Relaxed structures: amorphous Ga73Zn27 oxide

A learned potential made each cell by melting and quenching, and DFT then relaxed it at 0 K.

A cell of the glass, with its volume free (Ga30O56Zn11), relaxed in r2SCAN+rVV10:
97
Lattice="10.5568 0 0 0 10.5568 0 0 0 10.5568" pbc="T T T"
O 5.605 8.808 0.025
Ga 6.485 2.117 0.099
Ga 3.102 5.612 0.152
O 0.815 9.928 0.323
O 8.357 9.421 0.417
O 7.73 6.55 0.605
O 1.953 2.897 0.692
O 7.246 3.744 0.656
Ga 1.436 8.233 0.741
O 4.746 2.617 0.791
Ga 9.389 5.703 0.941
Ga 6.349 5.331 1.042
O 10.473 7.188 1.027
O 9.717 1.533 1.154
Zn 6.593 9.586 1.477
O 6.591 0.951 1.602
Zn 0.722 0.656 1.867
O 2.748 5.279 1.879
Zn 9.143 8.341 1.901
Zn 8.789 2.876 2.151
O 2.127 8.504 2.445
Ga 5.205 1.875 2.541
Ga 2.243 3.511 2.486
O 9.122 4.735 2.509
O 5.979 5.544 2.94
O 10.166 9.745 2.881
Zn 2.741 6.8 2.994
O 6.235 8.485 3.057
O 1.669 1.641 3.231
O 3.904 3.112 3.332
O 4.492 0.387 3.493
O 8.717 7.187 3.506
O 6.478 2.814 3.744
O 1.069 4.305 3.735
Ga 6.945 6.925 3.797
Ga 9.885 5.671 3.894
Ga 0.84 8.674 3.923
Ga 5.222 4.198 4.044
O 9.165 1.889 4.067
O 0.835 6.815 4.116
Ga 9.165 -0.001 4.249
Ga 5.729 9.787 4.254
Ga 2.87 0.821 4.354
O 7.333 0.082 4.59
O 3.471 6.137 4.652
Zn 0.238 2.854 4.82
O 2.075 9.71 4.962
Ga 7.428 1.939 5.129
Ga 1.831 5.387 5.237
O 9.518 4.662 5.419
O 10.017 9.346 5.392
O 6.555 6.609 5.663
O 5.072 8.919 5.72
O 5.015 4.428 5.861
Ga 4.668 6.304 6.044
O 3.361 1.183 6.105
O 1.745 3.764 6.153
O 0.669 1.389 6.267
Ga 0.78 10.088 6.379
O 6.048 1.813 6.509
O 8.471 1.739 6.709
O 1.051 6.281 6.743
Zn 3.507 9.846 6.713
Ga 2.497 2.464 7.148
Ga 10.211 5.121 7.074
Ga 5.401 3.337 7.324
Ga 7.337 5.927 7.325
Ga 6.14 8.835 7.252
Ga 10.029 1.821 7.616
O 3.974 6.598 7.654
O 1.802 9.587 7.798
Ga 7.144 1.05 7.909
O 7.486 9.815 7.909
O 6.82 4.286 8.057
O 8.966 5.988 8.091
O 10.214 3.561 8.157
O 4.559 9.232 8.196
O 3.906 3.033 8.339
Zn 2.135 6.599 8.253
O 6.572 7.322 8.287
O 10.17 0.38 8.78
O 1.659 2.022 8.837
O 5.695 1.166 9.224
Ga 1.485 0.108 9.298
Zn 8.38 3.931 9.278
Zn 4.761 7.355 9.324
O 2.049 4.932 9.379
O 8.058 1.816 9.487
Ga 4.784 10.201 9.715
Ga 0.849 3.6 9.794
Zn 7.525 8.082 9.805
Ga 3.398 2.303 10.081
O 2.623 7.412 10.123
O 3.196 0.419 10.164
Ga 9.151 0.457 10.349
O 9.868 4.278 10.518
O 4.93 5.766 10.525

A cell of the glass, with its volume free (Ga30O56Zn11), relaxed in r2SCAN+rVV10:
97
Lattice="10.5502 0 0 0 10.5502 0 0 0 10.5502" pbc="T T T"
Ga 5.85 1.112 0.119
Ga 3.96 9.537 0.145
O 8.973 2.515 0.152
O 6.171 2.891 0.22
O 1.972 6.393 0.308
O 0.038 0.343 0.442
Ga 6.347 7.123 0.383
O 7.837 8.174 0.844
O 2.28 9.14 0.988
O 4.221 0.702 1.052
O 3.736 4.138 1.227
O 6.985 0.68 1.552
Zn 6.029 4.512 1.721
Ga 8.166 2.104 1.773
Zn 3.357 2.32 1.77
Ga 1.958 7.527 1.781
O 5.735 6.456 2.038
O 5.394 9.242 2.098
Ga 0.355 0.696 2.209
Zn 7.385 9.381 2.232
O 1.54 2.099 2.316
O 0.318 6.992 2.435
O 7.598 3.703 2.528
Ga 5.082 0.403 2.938
O 9.296 1.263 2.976
Zn 3.717 5.104 2.959
O 3.197 7.012 3.018
Ga 4.863 7.761 3.01
O 4.812 2.263 3.19
Zn 10.066 8.451 3.325
O 0.854 9.859 3.342
O 2.073 4.542 3.818
Ga 0.151 5.73 3.806
O 8.377 9.014 3.874
Ga 1.189 2.904 3.986
O 10.172 3.921 3.969
Ga 8.353 4.374 4.096
O 3.825 10.009 4.099
O 5.319 4.841 4.192
O 8.84 6.146 4.189
O 6.328 0.357 4.415
Zn 8.302 0.403 4.433
Ga 2.121 10.483 4.601
Ga 5.581 3.027 4.692
O 5.48 7.828 4.749
O 1.503 1.557 5.126
O 1.002 6.688 5.167
O 7.465 3.262 5.307
Zn 8.004 7.751 5.369
Ga 5.307 9.656 5.448
Zn 2.377 5.411 5.521
Ga 5.505 6.133 5.58
O 9.11 0.457 6.196
O 1.654 9.531 6.198
O 4.761 2.785 6.293
O 7.123 6.32 6.394
O 4.009 5.547 6.511
O 4.239 0.175 6.636
O 9.591 8.345 6.737
O 6.717 9.235 6.678
Ga 0.161 6.898 6.759
Ga 10.529 10.019 6.837
O 1.86 3.957 6.868
Ga 7.946 3.016 7.109
O 9.712 5.315 7.11
O 4.187 8.162 7.303
Ga 3.638 3.823 7.371
Ga 3.037 9.58 7.438
Ga 7.79 10.489 7.414
O 6.932 1.557 7.548
Ga 5.09 1.385 7.714
Ga 0.339 3.997 7.909
O 9.567 2.672 8.03
Ga 8.049 5.98 8.022
O 1.405 6.807 8.123
O 7.149 4.275 8.246
Zn 3.368 6.711 8.155
Zn 5.771 8.614 8.387
O 0.395 0.201 8.479
O 4.328 2.715 8.77
O 7.408 7.564 8.858
O 3.987 5.119 9.081
O 5.443 0.066 9.219
O 2.772 9.859 9.209
O 8.406 10.331 9.168
Ga 5.605 4.075 9.442
Ga 9.682 1.239 9.492
O 1.059 4.334 9.603
O 9.249 5.817 9.632
Ga 0.461 6.38 9.735
Ga 8.675 8.561 9.811
O 10.48 8.226 9.956
Ga 1.099 9.692 10.017
O 4.909 8.023 10.14
Zn 8.37 4.259 10.266
Ga 2.692 4.752 10.399
O 6.62 5.33 10.482

A cell of the glass, with its volume free (Ga30O56Zn11), relaxed in r2SCAN+rVV10:
97
Lattice="10.6716 0 0 0 10.6716 0 0 0 10.6716" pbc="T T T"
O 7.727 2.974 0.219
O 2.395 0.826 0.251
O 10.306 9.906 0.384
Ga 7.908 5.816 0.703
Ga 5.139 9.669 0.668
Ga 2.837 4.431 0.759
Zn 4.879 6.216 0.81
O 8.477 7.582 0.932
Zn 6.598 1.521 0.97
O 9.521 5.007 0.964
O 4.723 0.963 1.114
O 6.898 10.106 1.11
Ga 2.636 7.814 1.352
O 6.43 5.445 1.716
O 3.099 6.037 1.711
Ga 8.783 3.377 1.789
Ga 3.051 1.186 2.024
O 4.038 8.919 1.989
O 2.578 3.099 2.055
O 0.954 7.844 2.102
Ga 7.666 8.755 2.093
O 10.32 2.639 2.293
Zn 0.225 9.69 2.272
O 1.526 0.303 2.677
O 7.603 2.092 2.678
O 8.992 9.728 3.004
Ga 1.059 3.272 3.156
O 6.778 7.746 3.317
O 8.255 4.608 3.468
Ga 6.793 5.877 3.466
Ga 7.979 0.502 3.569
Ga 1.078 6.806 3.707
Zn 5.035 8.966 3.687
O 3.634 0.977 3.865
O 6.267 10.609 3.981
O 1.271 4.897 4.174
O 10.003 7.003 4.277
Ga 1.81 0.455 4.49
Ga 7.843 3.08 4.539
O 2.372 7.727 4.505
Ga 5.228 1.275 4.724
O 1.091 2.27 4.745
Zn 9.615 8.813 4.712
O 6.034 2.966 4.854
O 8.649 1.418 5.028
O 0.399 9.989 5.031
Zn 9.294 5.537 5.143
O 6.122 5.688 5.13
O 4.918 8.375 5.45
Ga 2.22 4.319 5.743
O 3.621 3.089 5.848
O 9.052 3.791 5.912
Ga 3.441 7.406 5.908
Ga 5.135 4.339 5.973
Ga 10.426 2.479 6.065
Zn 6.472 7.489 6.113
O 8.285 9.17 6.141
O 3.571 5.542 6.165
O 2.446 0.171 6.262
O 5.155 1.031 6.648
Zn 8.571 0.309 6.729
O 8.231 6.462 6.716
Ga 3.372 1.578 6.89
Ga 0.806 10.111 6.892
O 1.031 3.652 7.038
O 10.411 0.989 7.134
O 0.211 8.218 7.212
Ga 9.089 7.974 7.319
O 6.218 3.91 7.531
O 2.906 7.945 7.613
Zn 8.067 4.751 7.687
Ga 6.215 2.006 7.807
O 5.641 7.621 7.953
O 7.908 1.489 8.057
O 2.881 2.066 8.586
Ga 1.419 8.019 8.748
O 1.24 9.911 8.75
Ga 1.278 3.048 8.791
O 9.591 4.255 8.772
Ga 4.187 8.349 8.914
O 8.379 8.417 9
Ga 6.812 7.444 9.3
Zn 8.933 2.44 9.379
O 5.521 2.047 9.512
O 7.241 5.66 9.649
O 4.572 10.062 9.561
O 0.096 1.968 9.716
O 0.086 7.034 9.737
Zn 6.021 3.952 9.82
Ga 3.939 1.139 9.916
Ga 0.812 0.349 10.142
O 1.502 4.424 10.083
Ga 10.484 5.202 10.051
O 2.745 7.914 10.16
Ga 9.631 8.366 10.396
O 4.388 4.594 10.498
O 5.554 7.838 10.625

A cell of the glass, with its volume free (Ga30O56Zn11), relaxed in r2SCAN+rVV10:
97
Lattice="10.5338 0 0 0 10.5338 0 0 0 10.5338" pbc="T T T"
Ga 7.5 2.086 0.132
O 0.707 10.414 0.076
Ga 9.007 4.964 0.311
O 7.972 0.27 0.367
Ga 1.035 8.323 0.371
Ga 1.47 5.066 0.52
Ga 6.307 6.521 0.597
O 2.982 8.702 0.563
O 9.709 8.6 0.743
Ga 6.624 9.665 0.849
O 4.358 3.119 0.881
O 2.667 1.092 1.127
O 5.232 0.252 1.346
O 4.724 5.911 1.311
O 1.357 6.733 1.43
O 7.613 5.561 1.501
Ga 3.489 10.057 1.83
Zn 0.702 0.55 1.931
O 7.171 2.607 1.903
Zn 3.35 6.938 1.997
Ga 3.011 2.657 2.137
O 1.831 4.081 2.055
O 9.713 4.347 2.074
O 7.229 8.645 2.273
Ga 9.111 8.775 2.49
Zn 5.855 1.568 2.824
Ga 7.991 4.055 2.8
O 4.318 8.65 2.902
O 9.587 10.52 3.016
O 2.033 9.822 3.098
O 1.326 1.897 3.302
Zn 0.668 6.322 3.257
Ga 0.289 3.465 3.369
O 4.211 2.303 3.539
O 9.817 7.558 3.609
Ga 5.999 8.864 3.712
O 2.596 6.659 3.891
O 9.167 2.752 4.096
O 6.262 0.128 4.153
Ga 2.84 8.449 4.268
O 7.355 4.442 4.514
Ga 1.442 0.411 4.594
Ga 9.062 0.829 4.622
O 0.581 4.865 4.591
O 6.402 7.669 4.968
Zn 6.205 5.744 5.137
Ga 3.819 2.163 5.323
Zn 2.976 5.419 5.386
Zn 10.143 8.163 5.403
O 1.42 8.955 5.474
O 0.071 0.991 5.612
O 4.017 8.881 5.637
O 2.889 0.655 5.704
Ga 8.269 3.356 5.834
O 8.804 9.546 5.789
Ga 6.351 0.491 5.978
O 7.892 1.525 5.967
O 2.886 3.545 5.973
O 4.635 5.996 6.187
O 5.287 1.931 6.418
Ga 0.138 5.179 6.371
Ga 5.195 7.776 6.597
O 9.781 6.738 6.685
Ga 2.717 9.596 6.816
O 9.743 3.72 7.055
Ga 7.796 8.752 7.145
O 6.163 9.634 7.13
Zn 10.15 0.082 7.241
O 7.044 4.105 7.237
O 1.791 5.37 7.238
O 6.85 7.172 7.439
Ga 2.593 3.732 7.832
Ga 5.801 2.898 7.915
O 1.417 10.153 7.954
O 3.769 8.11 8.055
Ga 7.21 5.614 8.323
Zn 2.47 6.701 8.477
O 9.055 9.078 8.478
O 4.231 3.502 8.64
Zn 9.848 7.218 8.597
O 9.649 1.175 8.811
O 1.51 2.519 8.787
Ga 10.105 3 8.845
O 3.719 0.188 9.228
O 6.248 1.832 9.348
O 1.017 7.611 9.255
Ga 1.883 0.729 9.351
O 8.486 6.213 9.51
O 5.931 5.425 9.63
Ga 4.182 8.952 9.634
O 2.811 5.301 9.82
O 8.535 3.372 9.942
O 0.12 4.615 9.928
Ga 9.448 10.159 9.946
Zn 4.542 1.567 10.305
Ga 4.429 4.607 10.359
O 5.84 8.325 10.373

A cell of the glass, with its volume free (Ga30O57Zn12), relaxed in r2SCAN+rVV10:
99
Lattice="10.598 0 0 0 10.598 0 0 0 10.598" pbc="T T T"
Ga 1.432 1.713 0.046
Ga 6.319 8.212 0.101
O 7.612 9.536 0.117
O 6.122 3.389 0.296
O 7.788 6.865 0.337
O 2.046 6.169 0.655
O 4.84 9.485 0.651
Ga 3.313 7.582 0.914
Zn 4.411 2.555 0.954
Zn 5.612 5.099 1.004
O 5.11 7.008 1.103
O 0.406 0.601 1.181
O 3.207 0.947 1.182
Ga 7.297 2.09 1.241
O 0.663 3.214 1.204
Ga 9.476 7.056 1.203
Ga 2.07 4.416 1.335
O 8.618 3.343 1.717
O 3.951 4.328 1.886
O 2.573 8.878 1.943
Zn 8.259 9.662 1.919
Ga 1.022 9.771 2.06
O 5.714 1.425 2.169
O 10.006 8.609 2.18
Ga 4.42 10.502 2.207
O 8.318 0.877 2.327
Zn 10.034 1.967 2.332
O 9.884 5.946 2.581
Zn 8.341 4.817 2.907
O 6.473 5.133 2.986
Zn 5.945 7.034 2.96
O 7.122 8.521 3.043
O 1.861 4.736 3.211
Ga 3.673 4.981 3.605
Zn 6.914 1.156 3.718
O 0.695 9.95 3.94
O 4.62 10.025 3.907
Ga 0.451 5.44 4.122
O 4.35 6.648 4.08
Ga 10.319 8.358 4.105
O 10.386 2.061 4.234
O 0.933 7.157 4.689
Zn 6.168 4.153 4.834
Ga 7.3 8.973 4.832
O 7.405 2.7 4.892
O 9.393 4.792 4.865
Ga 0.89 0.84 5.042
O 2.63 1.493 5.027
O 4.211 3.906 4.977
O 7.708 0.102 5.115
O 8.885 7.947 5.213
Ga 9.238 2.971 5.344
Ga 3.968 0.201 5.387
Ga 5.189 6.798 5.739
Ga 2.641 3.245 5.848
O 1.639 4.949 5.809
O 6.736 5.745 5.882
O 5.938 8.452 5.903
O 5.274 1.234 6.167
Ga 8.473 6.341 6.253
Zn 2.013 6.911 6.283
Ga 7.215 1.345 6.511
O 0.734 0.059 6.727
O 0.776 2.759 6.672
O 8.931 2.048 6.938
O 3.605 9.785 6.942
O 3.82 6.712 6.962
Ga 0.526 4.474 7.292
O 9.676 5.531 7.445
O 3.381 3.067 7.57
Zn 5.579 9.405 7.559
O 6.436 2.962 7.671
Ga 10.432 1.367 7.845
Ga 4.858 1.995 7.803
O 8.259 7.514 7.834
O 1.087 8.03 7.795
Zn 9.771 8.701 7.827
Ga 1.978 9.727 7.816
O 6.986 0.047 7.872
O 1.648 5.217 8.609
Ga 4.346 6.884 8.721
O 9.713 10.38 8.707
Ga 3.159 4.191 9.009
O 5.712 8.046 8.952
Ga 8.675 6.302 9.179
O 0.257 2.379 9.322
Ga 7.11 3.301 9.296
O 2.124 0.096 9.4
Ga 8.026 0.092 9.368
O 4.9 1.204 9.421
O 4.593 5.235 9.444
Ga 1.385 6.851 9.497
O 8.443 4.525 9.566
O 2.997 7.876 9.627
O 8.007 1.804 10.084
O 10.234 7.002 10.08
Ga 3.787 0.01 10.18
O 2.789 3.149 10.455
Zn 9.71 3.44 10.573
